Relaxed structures: Cmce P(010) on Fm-3m Li2O(111)

5 cells of P(010) on 8 of Li2O(111), with [100] along [10-1]; the film is strained by −0.2% and −1.8% in the plane and +0.6% along its normal. The learned potential PET-MAD placed the film on the substrate, for up to three pairs of terminations. DFT then relaxed up to 6 Å on each side of the interface, with the rest of the substrate held and the rest of the film rigid, and the same atoms of each slab alone.

The interface (Li112O56P100), relaxed in r2SCAN+rVV10:
268
Lattice="3.2277 0 0 0 22.3624 0 0 0 57.6" pbc="T T F"
Li 0.002 1.861 7.252
Li 1.616 4.657 7.252
Li 0.002 7.452 7.252
Li 1.616 10.247 7.252
Li 0.002 13.042 7.252
Li 1.616 15.838 7.252
Li 0.002 18.633 7.252
Li 1.616 21.428 7.252
O 0.003 -0.001 7.879
O 1.616 2.794 7.879
O 0.003 5.589 7.879
O 1.616 8.385 7.879
O 0.003 11.18 7.879
O 1.616 13.975 7.879
O 0.003 16.771 7.879
O 1.616 19.566 7.879
Li 1.618 0.932 8.538
Li 0.004 3.727 8.538
Li 1.618 6.522 8.538
Li 0.004 9.318 8.538
Li 1.618 12.113 8.538
Li 0.004 14.908 8.538
Li 1.618 17.704 8.538
Li 0.004 20.499 8.538
Li 1.614 2.793 9.85
Li 0 5.588 9.85
Li 1.614 8.383 9.85
Li 0 11.179 9.85
Li 1.614 13.974 9.85
Li 0 16.769 9.85
Li 1.614 19.565 9.85
Li 0 22.36 9.85
O 1.619 0.931 10.507
O 0.005 3.727 10.507
O 1.619 6.522 10.507
O 0.005 9.317 10.507
O 1.619 12.112 10.507
O 0.005 14.908 10.507
O 1.619 17.703 10.507
O 0.005 20.498 10.507
Li 0.001 1.862 11.153
Li 1.615 4.657 11.153
Li 0.001 7.452 11.153
Li 1.615 10.248 11.153
Li 0.001 13.043 11.153
Li 1.615 15.838 11.153
Li 0.001 18.634 11.153
Li 1.615 21.429 11.153
Li 1.614 0.932 12.459
Li 0 3.727 12.459
Li 1.614 6.522 12.459
Li 0 9.318 12.459
Li 1.614 12.113 12.459
Li 0 14.908 12.459
Li 1.614 17.704 12.459
Li 0 20.499 12.459
O 0 1.863 13.118
O 1.614 4.659 13.118
O 0 7.454 13.118
O 1.614 10.249 13.118
O 0 13.045 13.118
O 1.614 15.84 13.118
O 0 18.635 13.118
O 1.614 21.431 13.118
Li 0 0 13.777
Li 1.614 2.795 13.777
Li 0 5.591 13.777
Li 1.614 8.386 13.777
Li 0 11.181 13.777
Li 1.614 13.976 13.777
Li 0 16.772 13.777
Li 1.614 19.567 13.777
Li 0 1.863 15.094
Li 1.614 4.659 15.094
Li 0 7.454 15.094
Li 1.614 10.249 15.094
Li 0 13.045 15.094
Li 1.614 15.84 15.094
Li 0 18.635 15.094
Li 1.614 21.431 15.094
O 0 0 15.753
O 1.614 2.795 15.753
O 0 5.591 15.753
O 1.614 8.386 15.753
O 0 11.181 15.753
O 1.614 13.976 15.753
O 0 16.772 15.753
O 1.614 19.567 15.753
Li 1.614 0.932 16.412
Li 0 3.727 16.412
Li 1.614 6.522 16.412
Li 0 9.318 16.412
Li 1.614 12.113 16.412
Li 0 14.908 16.412
Li 1.614 17.704 16.412
Li 0 20.499 16.412
Li 0 0 17.73
Li 1.614 2.795 17.73
Li 0 5.591 17.73
Li 1.614 8.386 17.73
Li 0 11.181 17.73
Li 1.614 13.976 17.73
Li 0 16.772 17.73
Li 1.614 19.567 17.73
O 1.614 0.932 18.389
O 0 3.727 18.389
O 1.614 6.522 18.389
O 0 9.318 18.389
O 1.614 12.113 18.389
O 0 14.908 18.389
O 1.614 17.704 18.389
O 0 20.499 18.389
Li 0 1.863 19.047
Li 1.614 4.659 19.047
Li 0 7.454 19.047
Li 1.614 10.249 19.047
Li 0 13.045 19.047
Li 1.614 15.84 19.047
Li 0 18.635 19.047
Li 1.614 21.431 19.047
Li 1.608 0.931 20.36
Li 3.223 3.728 20.358
Li 1.612 6.522 20.357
Li 0.004 9.316 20.36
Li 1.621 12.116 20.358
Li 0.006 14.907 20.361
Li 1.616 17.703 20.36
Li 3.225 20.502 20.355
O 3.22 1.861 21.015
O 1.609 4.66 21.004
O 0.002 7.455 21.018
O 1.622 10.245 21.008
O 0.009 13.049 21.011
O 1.619 15.839 21.021
O 3.226 18.634 21.003
O 1.607 21.436 21.012
Li 1.603 2.795 21.667
Li 3.222 5.597 21.663
Li 1.619 8.375 21.674
Li 0.012 11.187 21.661
Li 1.627 13.978 21.673
Li 0.005 16.764 21.673
Li 1.61 19.578 21.656
Li 3.217 22.358 21.672
Li 3.21 1.851 22.994
Li 1.604 4.671 22.97
Li 0.006 7.446 23.019
Li 1.631 10.244 22.969
Li 0.021 13.057 22.994
Li 1.624 15.829 23.018
Li 3.224 18.642 22.958
Li 1.599 21.439 23.007
O 1.594 2.803 23.632
O 3.221 5.585 23.623
O 0.025 11.182 23.611
O 1.603 19.57 23.602
O 3.207 -0.001 23.665
O 1.626 8.385 23.669
O 1.637 13.971 23.656
O 0.007 16.782 23.657
Li 3.216 3.737 24.234
Li 1.591 0.955 24.337
Li 1.622 6.483 24.327
Li 0.022 9.357 24.29
Li 1.639 12.088 24.251
Li 1.611 17.747 24.25
Li 3.209 20.46 24.272
Li 0.013 14.9 24.358
P 0.984 0.015 26.95
P 0.977 4.428 26.942
P 2.535 7.451 26.899
P 0.921 8.94 26.916
P 0.932 17.807 26.918
P 2.596 20.894 26.916
P 2.59 2.944 26.966
P 2.512 11.939 26.982
P 0.897 13.42 27.006
P 2.546 16.321 26.953
P 2.559 6.706 29.032
P 0.965 18.61 29.027
P 2.581 20.092 29.023
P 0.99 0.724 29.092
P 2.603 2.211 29.099
P 0.948 5.224 29.052
P 0.9 9.654 29.059
P 2.512 11.137 29.088
P 0.91 14.156 29.136
P 2.526 15.642 29.107
P 0.942 2.948 32.304
P 2.556 4.423 32.312
P 0.942 7.42 32.304
P 2.556 8.895 32.312
P 0.942 11.893 32.304
P 2.556 13.368 32.312
P 0.942 16.365 32.304
P 2.556 17.84 32.312
P 0.942 20.838 32.304
P 2.556 22.313 32.312
P 2.556 0.711 34.433
P 0.943 2.186 34.424
P 2.556 5.184 34.433
P 0.943 6.659 34.424
P 2.556 9.656 34.433
P 0.943 11.131 34.424
P 2.556 14.129 34.433
P 0.943 15.604 34.424
P 2.556 18.601 34.433
P 0.943 20.076 34.424
P 2.556 2.948 37.666
P 0.942 4.423 37.674
P 2.556 7.42 37.666
P 0.942 8.895 37.674
P 2.556 11.893 37.666
P 0.942 13.368 37.674
P 2.556 16.365 37.666
P 0.942 17.84 37.674
P 2.556 20.838 37.666
P 0.942 22.313 37.674
P 0.942 0.711 39.795
P 2.557 2.186 39.786
P 0.942 5.184 39.795
P 2.557 6.659 39.786
P 0.942 9.656 39.795
P 2.557 11.131 39.786
P 0.942 14.129 39.795
P 2.557 15.604 39.786
P 0.942 18.601 39.795
P 2.557 20.076 39.786
P 0.942 2.948 43.027
P 2.556 4.423 43.035
P 0.942 7.42 43.027
P 2.556 8.895 43.035
P 0.942 11.893 43.027
P 2.556 13.368 43.035
P 0.942 16.365 43.027
P 2.556 17.84 43.035
P 0.942 20.838 43.027
P 2.556 22.313 43.035
P 0.943 2.186 45.147
P 0.943 6.659 45.147
P 0.943 11.131 45.147
P 0.943 15.604 45.147
P 0.943 20.076 45.147
P 2.556 0.711 45.156
P 2.556 5.184 45.156
P 2.556 9.656 45.156
P 2.556 14.129 45.156
P 2.556 18.601 45.156
P 2.548 2.984 48.366
P 0.935 4.455 48.371
P 2.548 7.457 48.366
P 0.935 8.928 48.371
P 2.548 11.929 48.366
P 0.935 13.4 48.371
P 2.548 16.401 48.366
P 0.935 17.873 48.371
P 2.548 20.874 48.366
P 0.935 22.345 48.371
P 0.934 0.751 50.472
P 2.547 2.217 50.465
P 0.934 5.224 50.472
P 2.547 6.689 50.465
P 0.934 9.696 50.472
P 2.547 11.162 50.465
P 0.934 14.169 50.472
P 2.547 15.634 50.465
P 0.934 18.641 50.472
P 2.547 20.107 50.465

The strained slab of Cmce P(010) alone (P100), relaxed in r2SCAN+rVV10:
100
Lattice="3.2277 0 0 0 22.3624 0 0 0 38.4" pbc="T T F"
P 2.565 2.975 7.432
P 0.951 4.452 7.438
P 2.565 7.446 7.431
P 0.951 8.924 7.437
P 2.566 11.918 7.431
P 0.952 13.396 7.438
P 2.565 16.389 7.432
P 0.951 17.867 7.439
P 2.564 20.863 7.433
P 0.95 22.341 7.439
P 0.95 0.735 9.563
P 2.564 2.219 9.557
P 0.951 5.206 9.563
P 2.565 6.691 9.556
P 0.951 9.677 9.562
P 2.565 11.162 9.555
P 0.952 14.149 9.563
P 2.565 15.634 9.556
P 0.95 18.622 9.564
P 2.564 20.107 9.557
P 0.958 2.887 12.779
P 2.571 4.362 12.788
P 0.958 7.36 12.779
P 2.571 8.835 12.788
P 0.958 11.832 12.779
P 2.571 13.307 12.788
P 0.958 16.305 12.779
P 2.571 17.779 12.788
P 0.958 20.777 12.779
P 2.571 22.252 12.788
P 2.571 0.651 14.909
P 0.958 2.126 14.899
P 2.571 5.123 14.909
P 0.958 6.598 14.899
P 2.571 9.596 14.909
P 0.958 11.071 14.899
P 2.571 14.068 14.909
P 0.958 15.543 14.899
P 2.571 18.541 14.909
P 0.958 20.015 14.899
P 2.571 2.887 18.141
P 0.958 4.362 18.149
P 2.571 7.36 18.141
P 0.958 8.835 18.149
P 2.571 11.832 18.141
P 0.958 13.307 18.149
P 2.571 16.305 18.141
P 0.958 17.779 18.149
P 2.571 20.777 18.141
P 0.958 22.252 18.149
P 0.957 0.651 20.27
P 2.572 2.126 20.261
P 0.957 5.123 20.27
P 2.572 6.598 20.261
P 0.957 9.596 20.27
P 2.572 11.071 20.261
P 0.957 14.068 20.27
P 2.572 15.543 20.261
P 0.957 18.541 20.27
P 2.572 20.015 20.261
P 0.958 2.887 23.502
P 2.571 4.362 23.511
P 0.958 7.36 23.502
P 2.571 8.835 23.511
P 0.958 11.832 23.502
P 2.571 13.307 23.511
P 0.958 16.305 23.502
P 2.571 17.779 23.511
P 0.958 20.777 23.502
P 2.571 22.252 23.511
P 2.571 0.651 25.631
P 0.958 2.126 25.622
P 2.571 5.123 25.631
P 0.958 6.598 25.622
P 2.571 9.596 25.631
P 0.958 11.071 25.622
P 2.571 14.068 25.631
P 0.958 15.543 25.622
P 2.571 18.541 25.631
P 0.958 20.015 25.622
P 2.563 2.923 28.841
P 0.95 4.394 28.846
P 2.563 7.396 28.841
P 0.95 8.867 28.846
P 2.563 11.868 28.841
P 0.95 13.339 28.846
P 2.563 16.341 28.841
P 0.95 17.812 28.846
P 2.563 20.813 28.841
P 0.95 22.285 28.846
P 0.95 0.691 30.948
P 2.563 2.156 30.94
P 0.95 5.163 30.948
P 2.563 6.629 30.94
P 0.95 9.635 30.948
P 2.563 11.101 30.94
P 0.95 14.108 30.948
P 2.563 15.573 30.94
P 0.95 18.58 30.948
P 2.563 20.046 30.94
